Relaxed surfaces of AcTh3Ru4 (Pm)

Miller indices refer to the conventional cell with roughly a = 7.8 Å, b = 4.0 Å, c = 6.3 Å, beta = 108.1°. A slab's termination, or an adsorbate's site, needn't be the most stable one. Unless it was free, the lattice is the bulk crystal's, which may come from another functional.

A (001) slab (3 Ac, 12 Ru and 9 Th atoms), relaxed in r2SCAN with the first 8 atoms held:
24
Lattice="3.9612 0 0 0 7.7626 0 0 0 31.045" pbc="T T F"
Ac 0 1.954 13.892
Th 0 5.837 13.886
Ru 1.981 4.092 14.517
Ru 1.981 7.59 14.512
Ru 0 0.012 16.647
Ru 0 3.907 16.615
Th 1.981 1.942 17.142
Th 1.981 5.855 17.159
Ac 0 0.011 7.779
Th 0 3.892 7.965
Ru 1.981 2.158 8.582
Ru 1.981 5.628 8.592
Ru 0 1.947 10.594
Ru 0 5.838 10.637
Th 1.981 7.76 11.114
Th 1.981 3.911 11.197
Th 0 0.023 19.895
Ac 0 3.901 19.877
Ru 1.981 1.775 20.519
Ru 1.981 6.037 20.537
Ru 0 1.966 22.587
Ru 0 5.842 22.595
Th 1.981 0.023 23.133
Th 1.981 3.904 23.105

A (210) slab (4 Ac, 16 Ru and 12 Th atoms), relaxed in r2SCAN with the first 16 atoms held:
32
Lattice="6.2958 0 0 -2.4057 10.8275 0 0 0 24.9113" pbc="T T F"
Ru 2.141 1.74 10.6
Ru 0.963 7.169 10.617
Th 2.032 4.574 10.737
Th 0.856 9.971 10.718
Ac 5.242 2.431 11.341
Th 4.034 7.842 11.338
Ru -2.202 10.555 11.345
Ru -1.124 5.389 11.611
Ru 0.963 4.271 13.317
Ru -0.265 9.669 13.3
Th 2.032 1.676 13.437
Th 0.856 7.073 13.418
Th 4.034 4.944 14.039
Ru 4.093 7.657 14.045
Ac 2.836 10.36 14.041
Ru 5.172 2.491 14.311
Th 3.213 2.142 8.088
Ru 2.188 4.41 8.105
Th 2.042 7.716 8.147
Ru 0.964 9.963 8.059
Ac -1.064 5.382 8.458
Th -2.306 10.82 8.569
Ru 0.142 2.515 8.689
Ru -1.234 8.396 8.889
Ru 0.969 1.285 15.929
Ru -0.218 6.845 15.926
Th -0.307 9.503 16.041
Th 0.832 3.974 16.074
Ru 4.326 4.359 16.568
Th 4.018 1.829 16.841
Ru 2.738 10.49 16.842
Ac 2.844 7.359 16.881

A (21-1) slab (4 Ac, 16 Ru and 12 Th atoms), relaxed in r2SCAN with the first 16 atoms held:
32
Lattice="7.4383 0 0 1.1831 9.1594 0 0 0 24.916" pbc="T T F"
Ru 2.852 3.591 10.602
Ru 7.141 8.144 10.604
Th 4.811 1.581 10.705
Th 1.706 6.148 10.731
Ac 1.144 0.779 11.335
Ru 7.469 3.534 11.345
Th 5.451 5.354 11.335
Ru 4.446 7.86 11.613
Ru 3.848 0.97 13.305
Ru 0.742 5.576 13.303
Th 2.702 3.566 13.407
Th 7.035 8.134 13.433
Ac 6.473 2.765 14.036
Ru 5.359 5.519 14.046
Th 3.341 7.34 14.036
Ru 1.153 0.686 14.314
Ru 4.874 1.69 8.082
Th 3.956 4.008 8.104
Ru 1.746 6.319 8.072
Th 8.199 8.598 8.135
Ac 4.461 7.896 8.438
Th 7.603 3.299 8.567
Ru 2.036 1.577 8.698
Ru 6.56 5.73 8.887
Ru 1.523 3.245 15.924
Ru 6.123 7.406 15.959
Th 7.947 5.597 16.063
Th 3.828 1.005 16.184
Ru 3.26 7.961 16.582
Th 7.414 0.209 16.773
Ru 5.911 2.288 16.818
Ac 4.153 4.848 16.91

A (31-1) slab (5 Ac, 20 Ru and 15 Th atoms), relaxed in r2SCAN with the first 16 atoms held:
40
Lattice="7.4383 0 0 -0.9264 11.4678 0 0 0 26.237" pbc="T T F"
Ru 2.852 3.393 11.128
Ru 4.446 7.78 11.105
Th 5.451 5.279 11.425
Th 4.811 1.463 11.702
Ru 0.03 3.512 11.864
Ru 5.031 10.385 12.216
Ac 1.144 0.833 12.503
Th -0.404 8.475 12.809
Ru 0.742 5.959 13.286
Ru 2.337 10.346 13.263
Th 3.341 7.845 13.583
Th 2.702 4.029 13.86
Ru 5.359 6.078 14.021
Ru 3.848 1.483 14.373
Ac 6.473 3.399 14.661
Th 4.925 11.041 14.967
Ac 4.748 6.691 8.149
Ru 2.283 4.707 8.417
Th 3.998 2.973 8.52
Ru 6.833 5.046 9.132
Ru 5.046 0.715 9.219
Th 0.307 2.546 9.259
Th 6.136 10.28 9.671
Ru 2.143 0.842 9.795
Ru -0.383 7.937 10.03
Ac 2.36 9.666 10.126
Th 1.752 5.934 10.77
Ru 1.163 1.213 15.632
Ru 6.173 8.318 15.639
Th 1.319 10.236 15.711
Th 0.626 6.549 16.03
Ru 3.402 8.52 16.233
Ru 1.693 4.024 16.401
Th 3.565 2.104 16.995
Ac 4.264 5.951 17.038
Ru 6.447 4.025 17.376
Ru 3.846 11.029 17.444
Th 7.209 1.838 18.029
Th 5.927 9.714 18.083
Ru 0.472 11.33 18.118

A (310) slab (5 Ac, 20 Ru and 15 Th atoms), relaxed in r2SCAN with the first 16 atoms held:
40
Lattice="6.2958 0 0 -2.4057 13.9889 0 0 0 26.5921" pbc="T T F"
Ru 5.172 3.61 11.686
Th 0.856 8.278 11.694
Th 4.034 6.07 11.892
Ru -0.265 10.849 12.08
Ru 4.093 8.731 12.422
Th -0.373 13.604 12.761
Ac 2.836 11.384 12.94
Ru 0.963 2.184 13.144
Ru 5.172 0.245 13.776
Th 0.856 4.913 13.784
Th 4.034 2.705 13.982
Ru -0.265 7.484 14.17
Ru 4.093 5.366 14.512
Th -0.373 10.239 14.851
Ac 2.836 8.019 15.03
Ru -1.442 12.808 15.234
Ru 1.978 4.426 8.543
Th 2.072 6.87 8.588
Ac 5.197 4.5 8.711
Ru 0.908 9.088 9.116
Th 0.856 11.75 9.622
Ru -1.196 7.322 9.668
Th 4.015 9.698 9.768
Ru 2.246 0.013 10.14
Ru 4.084 12.109 10.326
Ac 5.251 0.77 10.699
Th 2.087 3.006 10.804
Ru 1.005 5.546 10.967
Th 0.861 1.57 15.84
Th 1.582 13.445 16.129
Ru -0.235 4.111 16.177
Ru 2.754 11.044 16.303
Ru 4.08 2.056 16.492
Th -0.34 6.706 16.818
Ru -1.504 9.101 17.14
Ac 2.792 4.491 17.379
Ru 2.682 7.416 17.796
Th -1.396 11.751 17.891
Th 1.498 9.453 18.338
Ru 1.067 11.936 18.412

A (110) slab (3 Ac, 12 Ru and 9 Th atoms), relaxed in r2SCAN with the first 10 atoms held:
24
Lattice="6.2958 0 0 -2.4057 8.3762 0 0 0 26.0517" pbc="T T F"
Ru -1.124 7.903 11.171
Ru 2.141 4.123 11.39
Ac -1.054 5.016 11.869
Th 3.262 1.703 12.339
Ru 0.203 2.458 12.744
Ru 0.963 7.394 13.146
Th -2.262 8.264 13.613
Th 2.032 4.976 14.096
Ru -1.124 6.03 14.661
Ru 2.141 2.25 14.881
Ac -1.032 6.595 8.378
Ru 2.419 5.402 8.702
Th 3.451 3.163 8.825
Ru 0.249 4.041 9.4
Ru 3.348 0.88 9.673
Th 0.18 1.676 10.066
Th 2.096 6.879 10.796
Ac 5.231 3.105 15.33
Th 0.774 8.242 15.838
Ru 0.267 0.567 16.306
Ru 0.797 5.556 16.587
Th 3.884 6.673 17.166
Th 2.203 3.573 17.514
Ru 4.498 4.359 17.862

A (10-1) slab (3 Ac, 12 Ru and 9 Th atoms), relaxed in r2SCAN with the first 8 atoms held:
24
Lattice="3.9612 0 0 0 8.3429 0 0 0 31.0643" pbc="T T F"
Ru 1.981 0.024 13.469
Th 1.981 4.985 13.755
Th 0 1.692 14.282
Ru 0 6.732 14.798
Ru 1.981 2.464 15.975
Th 1.981 7.699 16.575
Ac 0 4.389 17.069
Ru 0 1.061 17.595
Ru 1.981 2.829 8.338
Th 1.981 7.911 8.324
Th 0 4.437 8.493
Ru 0 1.094 9.183
Ru 1.981 5.407 10.051
Th 1.981 2.316 11.084
Ac 0 7.243 11.449
Ru 0 4.037 12
Ru 1.981 5.435 19.024
Th 1.981 2.119 19.446
Th 0 7.188 19.749
Ru 0 3.872 20.482
Ru 1.981 8.177 21.489
Th 1.981 5.007 22.136
Ru 0 6.557 22.563
Ac 0 1.477 22.717

A (011) slab (4 Ac, 16 Ru and 12 Th atoms), relaxed in r2SCAN with the first 12 atoms held:
32
Lattice="7.4383 0 0 -2.0362 7.4908 0 0 0 28.54" pbc="T T F"
Th 3.341 2.903 12.51
Ac 2.327 6.652 12.513
Th 0.592 0.171 12.655
Th -0.404 3.889 12.664
Ru 6.071 1.638 14.033
Ru 5.031 5.363 14.016
Ru 3.25 1.062 14.507
Ru 2.337 4.438 14.51
Th 1.231 2.33 15.813
Ac 0.218 6.079 15.816
Th 4.925 3.316 15.968
Th 3.885 7.088 15.958
Ru 1.057 2.799 8.073
Ru 0.524 6.216 8.397
Ac 4.998 7.489 8.894
Th 6.344 3.711 8.989
Th 3.131 0.955 9.376
Th 2.381 4.563 9.401
Ru 5.195 1.806 10.743
Ru 0.859 2.206 10.801
Ru 4.429 4.903 10.763
Ru -0.402 5.931 10.825
Ru 4.086 1.156 17.386
Ru 2.839 4.885 17.553
Ru 1.069 0.391 17.704
Ru 0.1 4.02 17.729
Th 6.551 1.693 19.01
Th 2.591 2.543 19.25
Ac 5.453 5.403 19.309
Th 1.506 6.363 19.299
Ru 0.453 3.36 20.347
Ru 1.822 0.201 20.356

A (41-1) slab (6 Ac, 24 Ru and 18 Th atoms), relaxed in r2SCAN with the first 20 atoms held:
48
Lattice="7.4383 0 0 -3.0359 14.1988 0 0 0 26.2277" pbc="T T F"
Ru 5.359 6.258 11.205
Th 2.702 4.208 11.357
Th 4.925 11.307 11.385
Ru 0.227 13.225 11.55
Ac 6.473 3.707 12.244
Ru -1.367 8.892 12.239
Th 1.231 10.802 12.246
Ru 3.848 1.769 12.251
Ru 3.25 9.122 12.948
Th 0.592 7.073 13.099
Th 2.816 14.171 13.128
Ru 1.153 1.89 13.292
Ru 1.739 4.634 13.994
Ac 4.363 6.571 13.987
Ru 3.961 11.756 13.982
Th -0.878 13.666 13.989
Ru 1.14 11.987 14.69
Th -1.517 9.937 14.842
Th 3.742 2.836 14.871
Ru -0.956 4.755 15.035
Th 2.287 5.495 8.085
Ru 4.383 6.941 8.377
Ac 0.342 11.893 8.658
Th 5.715 4.794 8.771
Ru 2.912 3.148 8.967
Ru 5.117 9.948 9.097
Ru 0.158 3.385 9.488
Th -0.487 8.388 9.633
Th 4.928 1.284 9.744
Ru 2.38 10.592 9.746
Ac 1.156 0.745 10.335
Ru 0.734 6.086 10.308
Ru 2.756 13.265 10.368
Th 3.267 8.026 10.605
Th 0.066 2.261 15.647
Ru -0.296 7.383 15.849
Ru 4.924 0.383 15.927
Ac 2.183 9.461 15.911
Ru 2.135 0.625 16.518
Th 1.443 5.724 16.544
Th 3.844 12.893 16.549
Ru 4.528 7.827 16.711
Ru 4.751 10.662 17.088
Ru 2.622 3.269 17.294
Th 5.16 5.661 17.522
Ac -0.062 12.416 17.517
Ru -0.693 3.692 17.832
Th 4.718 2.106 18.145

A (31-1) slab (5 Ac, 20 Ru and 15 Th atoms), relaxed in r2SCAN with the first 16 atoms held:
40
Lattice="7.4383 0 0 -0.9264 11.4678 0 0 0 26.2825" pbc="T T F"
Th 2.702 4.029 11.108
Ru 5.359 6.078 11.27
Ru 3.848 1.483 11.622
Ac 6.473 3.399 11.909
Th 4.925 11.041 12.216
Ru 1.153 1.444 12.669
Ru 6.071 8.525 12.692
Th 1.231 10.411 12.989
Th 0.592 6.596 13.266
Ru 3.25 8.645 13.428
Ru 1.739 4.049 13.779
Ac 4.363 5.965 14.067
Th 3.742 2.139 14.373
Ru 6.482 4.01 14.827
Ru 3.961 11.091 14.85
Th 0.048 1.51 15.147
Th 2.312 5.808 8.075
Ru 2.905 3.412 8.538
Th 5.744 5.001 8.672
Ru 4.465 7.258 8.656
Th 4.858 1.271 9.09
Ru 0.178 3.481 9.143
Ac 1.138 0.712 9.57
Ru 4.86 10.396 9.604
Th -0.454 8.455 10.047
Ru 0.737 6.081 10.359
Ru 2.185 10.465 10.356
Th 3.249 7.929 10.941
Th 6.021 9.222 15.348
Ru 1.083 11.151 15.811
Ru -0.288 6.511 15.952
Th 1.48 4.783 16.488
Ac 2.244 8.574 16.466
Ru 2.608 2.308 16.925
Ru 4.554 6.739 16.865
Th 5.174 4.437 17.406
Th 4.575 0.73 17.503
Ru 6.963 2.607 17.497
Ru 4.723 9.888 17.516
Ac -0.238 11.42 18.412
